Relaxed structures from a DFT study of P on N's site in ScAl7N8 (Cm)

They can include metastable forms and reference structures, such as a clean host or a free molecule. Learned potentials proposed many of the starting structures, and made any amorphous part.

A periodic cell (Al28N31PSc4, charge -1, net moment 1 μB), relaxed in DD-RSH-CAM:
64
Lattice="-5.0116 6.3218 5.4805 5.0116 6.3218 -5.4805 -5.0257 6.3218 -5.484" pbc="T T T"
Al 0.059 11.018 -8.16
N -0.623 9.448 -7.386
Al -2.432 12.642 -7.35
Al -2.507 9.445 -7.304
N -0.527 12.642 -7.321
Al -0.355 6.32 -5.452
Sc 0.044 9.381 -5.474
Al -4.972 9.51 -5.464
N -3.058 9.477 -5.497
N 2.114 9.557 -5.481
Sc -4.967 12.642 -5.493
N -2.907 12.642 -5.517
Al -4.972 15.774 -5.464
N -3.058 15.807 -5.497
Al -2.434 11.036 -4.623
N -0.557 11.107 -4.569
Al -2.434 14.248 -4.623
Al -2.615 7.886 -4.523
N -5.588 11.007 -4.509
N -5.588 14.277 -4.509
N -0.753 7.833 -4.443
N -5.486 8.083 -4.42
Al 2.703 8.149 -4.424
N -5.486 17.201 -4.42
N -3.069 11.02 -2.84
Al 0.062 11.049 -2.803
N -3.069 14.264 -2.84
N -3.077 4.722 -2.67
N 1.941 4.704 -2.693
Al 0.011 4.758 -2.748
Al -4.952 7.944 -2.679
N -3.077 7.918 -2.67
Al 0.011 7.882 -2.748
N 1.941 7.936 -2.693
Al -4.991 11.062 -2.739
Al -4.991 14.222 -2.739
Al -2.384 12.642 -2.165
N -0.534 12.642 -2.108
N -0.6 6.32 -1.923
N -5.634 9.514 -1.905
N -5.661 12.642 -1.871
Al -2.413 3.136 -1.828
N -0.509 3.148 -1.837
Al -2.49 6.32 -1.833
Al -7.518 9.518 -1.824
Al -2.413 9.504 -1.828
N -0.509 9.492 -1.837
Al -7.563 12.642 -1.847
Sc -0.311 12.642 -0.051
Al -4.984 6.32 0.006
N -3.034 6.32 0.007
N -2.898 9.405 -0.001
Sc -4.968 9.581 0.006
N -8.067 12.642 -0.021
P -3.061 12.642 -0.029
Al -2.438 4.774 0.923
N -5.569 7.855 0.912
Al -2.438 7.866 0.923
Al -7.627 11.076 0.957
N -5.765 11.13 1.037
Al -2.309 10.813 1.056
N -3.066 4.737 2.716
Al -4.95 7.913 2.677
N -3.066 7.903 2.716

A periodic cell (Al28N31PSc4, charge -2, net moment 2 μB), relaxed in DD-RSH-CAM:
64
Lattice="-5.0116 6.3218 5.4805 5.0116 6.3218 -5.4805 -5.0257 6.3218 -5.484" pbc="T T T"
Al 0.053 11.017 -8.155
N -0.646 9.464 -7.389
Al -2.421 12.642 -7.373
Al -2.517 9.451 -7.297
N -0.517 12.642 -7.313
N -3.095 6.32 -5.476
Al -0.328 6.32 -5.473
Sc 4.621 6.32 -5.472
Sc 0.055 9.345 -5.486
Al -4.969 9.534 -5.457
N -3.059 9.488 -5.492
N 2.133 9.552 -5.456
Sc -4.956 12.642 -5.477
N -2.893 12.642 -5.528
Al -4.969 15.75 -5.457
N -3.058 15.796 -5.492
Al -2.415 11.041 -4.621
N -0.542 11.098 -4.569
Al -2.415 14.243 -4.621
Al -2.635 7.884 -4.513
N -5.581 11.019 -4.485
N -5.581 14.264 -4.485
N -0.778 7.826 -4.437
N -5.46 8.113 -4.422
Al 2.722 8.128 -4.398
N -5.46 17.171 -4.422
Al 0.001 4.771 -2.755
Al 0.001 7.869 -2.755
N -3.054 11.02 -2.839
Al 0.049 11.049 -2.796
N -3.054 14.264 -2.839
N 1.927 4.703 -2.684
Al -4.958 7.945 -2.674
N 1.927 7.937 -2.684
Al -4.986 11.07 -2.692
Al -4.986 14.214 -2.692
N -3.083 4.718 -2.647
N -3.083 7.922 -2.648
Al -2.385 12.642 -2.15
N -0.533 12.642 -2.094
N -0.61 6.32 -1.903
N -5.657 9.499 -1.908
N -5.724 12.642 -1.884
Al -2.415 3.129 -1.808
N -0.512 3.16 -1.83
Al -2.495 6.32 -1.814
Al -7.528 9.512 -1.816
Al -2.415 9.511 -1.808
N -0.512 9.48 -1.831
Al -7.605 12.642 -1.825
Al -4.979 6.32 0.019
N -3.031 6.32 0.027
N -2.879 9.41 0.024
Sc -4.956 9.617 -0.005
P -3.072 12.642 -0.017
Al -2.433 4.772 0.949
N -5.554 7.864 0.912
Al -2.433 7.869 0.949
Al -7.646 11.079 0.967
N -5.79 11.136 1.043
Al -2.289 10.834 1.082
N -3.085 4.731 2.733
Al -4.962 7.913 2.684
N -3.085 7.909 2.733

A periodic cell (Al28N31PSc4, charge -3, net moment 1 μB), relaxed in DD-RSH-CAM:
64
Lattice="-5.0116 6.3218 5.4805 5.0116 6.3218 -5.4805 -5.0257 6.3218 -5.484" pbc="T T T"
Al 0.05 11.034 -8.159
N -0.696 9.523 -7.417
Al -2.442 12.646 -7.369
Al -2.539 9.464 -7.312
N -0.536 12.646 -7.328
Al -2.539 15.827 -7.312
Sc 0.087 9.276 -5.54
N -3.074 9.484 -5.503
N 2.172 9.582 -5.46
N -2.894 12.646 -5.541
N -3.075 15.807 -5.503
Al -4.982 9.523 -5.446
Sc -4.953 12.646 -5.439
Al -4.983 15.769 -5.446
Al -2.396 11.035 -4.652
Al -2.396 14.257 -4.652
N -0.53 11.09 -4.608
Al -2.634 7.88 -4.527
N -5.561 11.012 -4.459
N -5.561 14.279 -4.459
N -0.786 7.81 -4.427
N -5.462 8.081 -4.42
Al 2.724 8.151 -4.427
N -5.462 17.212 -4.42
N -3.023 11.029 -2.879
N -3.023 14.263 -2.879
Al -0.017 4.776 -2.751
Al -0.017 7.872 -2.751
Al 0.048 11.039 -2.836
N -3.084 4.724 -2.651
N 1.909 4.722 -2.707
Al -4.961 7.936 -2.678
N -3.084 7.923 -2.651
N 1.909 7.926 -2.707
Al -4.963 11.041 -2.621
Al -4.963 14.25 -2.621
Al -2.364 12.646 -2.189
N -0.513 12.646 -2.15
N -0.605 6.324 -1.877
N -5.707 9.447 -1.936
N -5.73 12.645 -1.911
Al -2.422 3.117 -1.812
N -0.513 3.157 -1.835
Al -2.49 6.324 -1.813
Al -2.423 9.53 -1.812
N -0.513 9.491 -1.835
Al -7.597 12.646 -1.842
Sc -4.924 9.695 -0.06
Sc -0.353 12.647 -0.086
Al -4.977 6.324 0.004
N -3.019 6.324 0.026
N -2.84 9.388 0.02
N -8.101 12.646 -0.022
Al -5.311 12.646 -0.035
P -3.03 12.645 -0.023
N -5.541 7.881 0.872
Al -2.411 4.783 0.957
Al -2.411 7.865 0.956
Al -7.646 11.09 0.954
Al -2.288 10.818 1.054
N -5.798 11.16 1.054
Al -4.964 7.931 2.644
N -3.093 4.732 2.721
N -3.092 7.915 2.721

A periodic cell (Al28N31PSc4, charge +1, net moment 1 μB), relaxed in DD-RSH-CAM:
64
Lattice="-5.0116 6.3218 5.4805 5.0116 6.3218 -5.4805 -5.0257 6.3218 -5.484" pbc="T T T"
Al 0.041 11.035 -8.171
N -0.625 9.462 -7.399
Al -2.511 9.441 -7.286
Al -2.434 12.641 -7.322
N -0.527 12.641 -7.31
Al -0.673 6.32 -5.466
P 1.941 6.32 -5.466
Sc 0.032 9.45 -5.478
Al -4.985 9.509 -5.471
N -3.058 9.472 -5.476
N 2.096 9.549 -5.47
Sc -4.997 12.641 -5.49
N -2.936 12.641 -5.502
Al -4.985 15.774 -5.471
N -3.058 15.811 -5.476
Al -2.454 11.052 -4.607
Al -2.455 14.231 -4.606
N -0.671 7.849 -4.458
N -5.516 8.01 -4.477
Al -2.546 7.959 -4.475
N -5.601 10.985 -4.505
N -0.577 11.133 -4.524
N -5.601 14.298 -4.505
N -5.516 17.273 -4.477
Al 2.67 8.166 -4.379
Al -4.988 11.043 -2.752
N -3.073 11.016 -2.816
Al 0.034 11.054 -2.765
Al -4.988 14.24 -2.752
N -3.073 14.267 -2.816
N -3.083 4.721 -2.681
N 1.949 4.699 -2.664
Al 0.032 4.757 -2.729
Al -4.97 7.926 -2.69
N -3.083 7.918 -2.682
Al 0.032 7.882 -2.729
N 1.949 7.94 -2.664
Al -2.434 12.641 -2.159
N -0.573 12.641 -1.963
N -0.606 6.32 -1.932
N -5.636 9.499 -1.918
Al -7.526 12.641 -1.923
N -5.621 12.641 -1.875
Al -2.421 3.147 -1.819
N -0.519 3.153 -1.828
Al -2.494 6.32 -1.83
Al -7.523 9.52 -1.806
Al -2.421 9.492 -1.82
N -0.519 9.486 -1.828
Al -4.986 6.32 0.02
N -3.036 6.32 0.009
N -2.916 9.412 0.01
Sc -4.979 9.511 0.003
Sc -10.015 12.641 -0.006
N -7.858 12.641 -0.004
Al -2.45 4.775 0.927
Al -2.45 7.865 0.927
N -5.589 7.829 0.956
Al -7.558 11.002 1.005
N -5.683 11.112 1.023
Al -2.342 10.795 1.101
N -3.082 4.744 2.732
Al -4.978 7.907 2.715
N -3.082 7.895 2.732

A periodic cell (Al28N31PSc4, charge -4, net moment 2 μB), relaxed in DD-RSH-CAM:
64
Lattice="-5.0116 6.3218 5.4805 5.0116 6.3218 -5.4805 -5.0257 6.3218 -5.484" pbc="T T T"
Al 0.016 11.034 -8.162
N -0.699 9.51 -7.413
Al -2.538 9.47 -7.288
Al -2.421 12.665 -7.321
N -0.52 12.653 -7.305
Sc 0.075 9.295 -5.524
N -3.08 9.482 -5.478
Sc -4.968 12.621 -5.467
N -2.915 12.652 -5.51
N -3.11 15.807 -5.495
Al -4.99 9.518 -5.421
N 2.152 9.556 -5.425
Al -5.017 15.76 -5.449
Al -2.405 11.043 -4.632
N -0.537 11.099 -4.6
Al -2.417 14.259 -4.635
Al -2.642 7.872 -4.521
N -5.546 14.255 -4.457
N -0.792 7.827 -4.428
N -5.46 8.077 -4.381
Al 2.722 8.11 -4.424
N -5.562 11.006 -4.434
N -5.509 17.212 -4.429
N -3.02 11.028 -2.855
N -3.033 14.261 -2.859
Al 0.047 4.685 -2.846
Al -0.007 7.849 -2.755
Al 0.053 11.05 -2.832
N -3.078 7.9 -2.657
N 1.921 7.923 -2.693
N -3.118 4.707 -2.643
N 1.981 4.76 -2.612
Al -4.959 7.951 -2.637
Al -4.965 11.039 -2.598
Al -4.965 14.235 -2.611
Al -2.355 12.659 -2.166
N -0.498 12.667 -2.154
N -0.59 6.282 -1.916
N -5.687 9.462 -1.886
N -0.503 9.488 -1.854
N -5.743 12.64 -1.904
Al -2.427 3.101 -1.78
N -0.536 3.154 -1.772
Al -2.473 6.295 -1.825
Al -7.531 9.501 -1.81
Al -2.406 9.503 -1.829
Al -7.615 12.644 -1.828
Sc -0.389 12.677 -0.072
Al -4.971 6.327 0.013
N -3.003 6.302 0.033
N -2.763 9.351 -0.022
P -3.052 12.585 -0.01
N -8.161 12.665 -0.024
Al -5.326 12.656 -0.034
Sc -4.87 9.726 0.077
N -5.573 7.859 0.858
Al -7.698 11.102 0.949
Al -2.41 4.761 0.974
Al -2.397 7.854 0.957
N -5.893 11.232 1.027
Al -2.352 10.773 1.106
Al -4.947 8.003 2.615
N -3.087 4.726 2.735
N -3.069 7.908 2.732

A periodic cell (Al28N31PSc4, charge +2, net moment 2 μB), relaxed in DD-RSH-CAM:
64
Lattice="-5.0116 6.3218 5.4805 5.0116 6.3218 -5.4805 -5.0257 6.3218 -5.484" pbc="T T T"
Al 0.053 11.045 -8.16
N -0.633 9.47 -7.409
Al -2.517 9.437 -7.276
Al -2.431 12.642 -7.298
N -0.527 12.642 -7.304
Al -0.737 6.32 -5.479
Sc 0.016 9.448 -5.483
Al -4.985 9.505 -5.48
N -3.062 9.469 -5.472
N 2.092 9.48 -5.472
Sc -5.01 12.642 -5.483
N -2.946 12.642 -5.491
Al -4.985 15.779 -5.479
N -3.062 15.815 -5.472
Al -2.46 11.05 -4.61
Al -2.459 14.234 -4.61
N -0.661 7.842 -4.463
N -5.511 7.991 -4.478
Al -2.544 7.965 -4.468
N -5.616 10.97 -4.512
N -0.582 11.132 -4.524
N -5.616 14.314 -4.512
N -5.511 17.293 -4.478
Al 2.715 8.194 -4.306
Al -4.998 11.039 -2.759
N -3.079 11.017 -2.816
Al 0.032 11.05 -2.769
Al -4.998 14.245 -2.759
N -3.079 14.267 -2.816
N -3.076 4.718 -2.674
N 1.948 4.71 -2.654
Al 0.029 4.762 -2.726
Al -4.958 7.917 -2.68
N -3.076 7.922 -2.674
Al 0.029 7.878 -2.726
N 1.948 7.93 -2.654
Al -2.422 12.642 -2.207
N -0.578 12.642 -1.961
N -0.604 6.32 -1.928
N -5.645 9.493 -1.928
Al -7.53 12.642 -1.946
N -5.628 12.642 -1.887
Al -2.416 3.137 -1.83
N -0.519 3.154 -1.831
Al -2.487 6.32 -1.829
Al -7.528 9.526 -1.796
Al -2.415 9.503 -1.83
N -0.518 9.487 -1.831
Al -4.992 6.32 0.024
N -3.04 6.32 0.007
Sc -4.995 9.514 -0.002
N -2.92 9.482 0.008
Sc -9.984 12.642 -0.021
N -7.838 12.642 -0.009
P -3.154 12.642 -0.035
Al -2.458 4.764 0.925
Al -2.458 7.876 0.925
N -5.593 7.83 0.956
Al -7.556 10.997 1.012
N -5.672 11.12 1.018
Al -2.297 10.768 1.174
N -3.087 4.738 2.725
Al -4.98 7.913 2.711
N -3.087 7.902 2.725

A periodic cell (Al28N31PSc4, charge -2), relaxed in DD-RSH-CAM:
64
Lattice="-5.0116 6.3218 5.4805 5.0116 6.3218 -5.4805 -5.0257 6.3218 -5.484" pbc="T T T"
Al 0.062 11.014 -8.143
N -0.632 9.449 -7.381
Al -2.431 12.642 -7.362
Al -2.509 9.45 -7.315
N -0.528 12.642 -7.317
Al -0.324 6.32 -5.457
Sc 0.056 9.322 -5.473
Al -4.973 9.511 -5.457
N -3.062 9.48 -5.506
N 2.131 9.565 -5.48
Sc -4.955 12.642 -5.475
N -2.895 12.642 -5.524
Al -4.973 15.773 -5.457
N -3.062 15.805 -5.506
Al -2.418 11.028 -4.635
N -0.544 11.094 -4.582
Al -2.418 14.256 -4.635
Al -2.65 7.875 -4.521
Al 2.722 8.137 -4.461
N -5.579 11.011 -4.495
N -5.579 14.273 -4.496
N -0.798 7.817 -4.42
N -5.459 8.089 -4.401
N -5.459 17.195 -4.401
N -3.059 11.019 -2.858
N -3.059 14.265 -2.857
Al 0.003 4.763 -2.75
Al 0.003 7.877 -2.75
Al 0.064 11.044 -2.814
N 1.94 4.711 -2.715
Al -4.95 7.949 -2.662
N 1.94 7.929 -2.715
Al -4.981 11.066 -2.709
Al -4.982 14.218 -2.71
N -3.078 4.72 -2.649
N -3.078 7.92 -2.649
Al -2.369 12.642 -2.179
N -0.522 12.642 -2.133
N -0.595 6.32 -1.904
N -5.644 9.513 -1.9
N -5.689 12.642 -1.88
Al -2.406 3.122 -1.818
N -0.502 3.151 -1.838
Al -2.486 6.32 -1.822
Al -7.521 9.512 -1.834
Al -2.406 9.519 -1.818
N -0.502 9.49 -1.838
Al -7.582 12.642 -1.836
P -3.074 12.641 -0.066
Sc -0.406 12.642 -0.059
Al -4.978 6.32 0.011
N -3.027 6.32 0.016
N -2.88 9.397 0.001
Sc -4.955 9.64 0.007
N -8.11 12.642 -0.024
Al -2.431 4.772 0.929
N -5.556 7.868 0.899
Al -2.431 7.868 0.929
Al -2.29 10.824 1.019
Al -7.661 11.087 0.96
N -5.81 11.145 1.06
N -3.069 4.734 2.714
Al -4.947 7.919 2.667
N -3.069 7.907 2.714

A periodic cell (Al28N31PSc4, charge -3, net moment 3 μB), relaxed in DD-RSH-CAM:
64
Lattice="-5.0116 6.3218 5.4805 5.0116 6.3218 -5.4805 -5.0257 6.3218 -5.484" pbc="T T T"
Al 0.064 10.997 -8.139
N -0.611 9.439 -7.362
Al -2.398 12.632 -7.361
Al -2.486 9.444 -7.291
N -0.498 12.633 -7.312
Al -4.987 9.538 -5.478
N -3.079 9.491 -5.504
N 2.193 9.573 -5.511
N -2.908 12.645 -5.525
Sc -4.963 12.662 -5.525
Al -4.979 15.757 -5.455
N -3.064 15.792 -5.5
Sc 0.094 9.347 -5.368
Al -2.435 11.042 -4.63
N -0.579 11.135 -4.602
Al -2.42 14.241 -4.628
N -0.855 7.763 -4.489
Al -2.677 7.869 -4.54
N -5.564 11.04 -4.503
N -5.581 14.263 -4.489
N -5.463 8.124 -4.427
Al 2.703 8.142 -4.407
N -5.466 17.164 -4.402
Al 0.057 7.968 -2.857
Al 0.015 4.785 -2.772
N -3.059 11.02 -2.841
Al 0.081 10.966 -2.849
N -3.053 14.261 -2.843
N -3.073 4.728 -2.668
N 1.947 4.7 -2.681
Al -4.968 7.944 -2.683
N -3.097 7.928 -2.658
N 2.002 7.908 -2.652
Al -4.982 11.078 -2.708
Al -4.988 14.219 -2.71
Al -2.359 12.634 -2.15
N -0.51 12.603 -2.14
N -0.585 6.357 -1.958
N -0.496 3.16 -1.862
N -5.642 9.511 -1.912
N -5.714 12.65 -1.893
Al -2.395 3.14 -1.838
Al -2.471 6.336 -1.845
Al -7.516 9.507 -1.826
Al -2.421 9.509 -1.805
N -0.54 9.483 -1.782
Al -7.607 12.641 -1.833
Al -4.97 6.322 0.006
N -3.015 6.329 0.011
N -2.891 9.415 0.031
Sc -4.957 9.613 -0.008
N -8.14 12.623 -0.022
Al -5.375 12.613 0.001
Sc -0.425 12.645 -0.012
P -3.102 12.652 -0.028
Al -2.417 4.771 0.929
N -5.556 7.863 0.901
Al -2.43 7.874 0.942
Al -7.665 11.078 0.951
N -5.807 11.112 1.036
Al -2.294 10.854 1.076
N -3.042 4.739 2.723
Al -4.953 7.894 2.675
N -3.073 7.91 2.726
